Relaxed surfaces of Ag3F10NO (P1)

Miller indices refer to the conventional cell with roughly a = 12.7 Å, b = 4.5 Å, c = 3.7 Å, alpha = 81.0°, beta = 99.2°, gamma = 93.6°. A slab's termination, or an adsorbate's site, needn't be the most stable one. Unless it was free, the lattice is the bulk crystal's, which may come from another functional.

A (21-1) slab (15 Ag, 50 F, 5 N and 5 O atoms), relaxed in r2SCAN+rVV10 with the first 28 atoms held:
75
Lattice="6.2813 0 0 3.681 12.9794 0 0 0 27.0973" pbc="T T F"
Ag 8.12 11.021 12.031
F 3.701 11.4 12
F 4.156 0.005 12.124
F 1.546 0.529 12.094
F 8.491 9.121 12.081
F 6.255 10.568 12.07
O 4.904 8.166 12.228
F 2.579 6.648 12.301
F 4.818 5.228 12.446
F 3.272 2.789 12.526
F 7.395 4.323 12.519
Ag 2.962 4.752 12.471
F 5.852 2.269 12.557
N 4.184 8.141 13.03
Ag 1.931 1.68 13.542
F 6.443 11.944 14.447
F 4.288 1.073 14.541
F 4.951 9.665 14.528
F 8.997 11.112 14.517
Ag 4.58 11.565 14.477
F 0.616 0.549 14.571
F 5.321 7.192 14.748
O 7.646 8.71 14.674
Ag 5.704 5.296 14.918
F 7.56 5.772 14.893
F 2.312 2.813 15.004
F 6.014 3.333 14.973
F 3.855 4.867 14.966
F 6.338 12.464 7.163
F 2.74 5.536 7.47
F 5.17 4.542 7.561
O 5.077 7.14 7.555
F 4.105 1.91 7.722
Ag 3.402 3.749 7.719
F 1.684 2.965 7.761
N 4.666 6.442 8.276
Ag 2.859 0.581 8.674
F 5.048 12.499 9.54
F 5.092 0.039 9.592
F 5.734 8.654 9.639
F 3.496 10.065 9.577
Ag 5.337 10.538 9.627
F 7.192 10.946 9.564
O 8.379 7.755 9.805
F 6.173 6.102 9.862
F 6.767 2.237 10.05
F 2.088 4.603 10.003
F 4.639 3.813 10.092
Ag 6.497 4.201 10.06
F 3.078 1.71 10.168
N 7.69 7.718 10.636
Ag 5.468 1.134 11.104
N 7.041 8.525 15.551
Ag 4.671 2.238 15.992
F 5.398 11.91 16.946
F 8.357 7.7 17.027
F 7.422 10.173 16.964
Ag 7.291 12.089 16.994
F 9.204 12.191 16.984
F 3.487 1.095 17.125
F 0.67 1.648 17.056
F 6.724 5.452 17.342
Ag 2.316 5.791 17.274
F 4.171 6.144 17.333
F 5.018 3.409 17.435
O 4.162 9.521 17.403
F 2.492 3.821 17.489
N 3.41 10.004 18.012
Ag 0.975 2.909 18.452
F 1.93 0.555 19.362
F 4.399 11.049 19.421
Ag 3.824 12.901 19.396
F 5.903 1.821 19.515
F 8.292 12.334 19.467
F 1.26 4.122 19.847
